Relaxed crystal structures

K2IrAs2 (Amm2), relaxed in PBE:
{"group": "Amm2", "cell": {"a": 5.79, "b": 6.45, "c": 15.025}, "sites": [["K", "2a", 0, 0, 0.205], ["K", "2a", 0, 0, 0.5753], ["K", "2b", 0.5, 0, 0.7951], ["K", "2b", 0.5, 0, 0.4216], ["Ir", "4c", 0.2361, 0, 0.0019], ["As", "4d", 0, 0.1917, 0.8865], ["As", "4e", 0.5, 0.193, 0.1045]]}

K3PdAs (Cmcm), relaxed in PBE:
{"group": "Cmcm", "cell": {"a": 12.194, "b": 9, "c": 6.104}, "sites": [["K", "8g", 0.2145, 0.8783, 0.25], ["K", "4c", 0, 0.6221, 0.25], ["Pd", "4a", 0, 0, 0], ["As", "4c", 0, 0.2225, 0.25]]}

K4BeAs2 (R-3m), relaxed in PBE:
{"group": "R-3m", "cell": {"a": 5.716, "c": 26.038}, "sites": [["K", "6c", 0, 0, 0.2088], ["K", "6c", 0, 0, 0.3764], ["Be", "3a", 0, 0, 0], ["As", "6c", 0, 0, 0.0801]]}
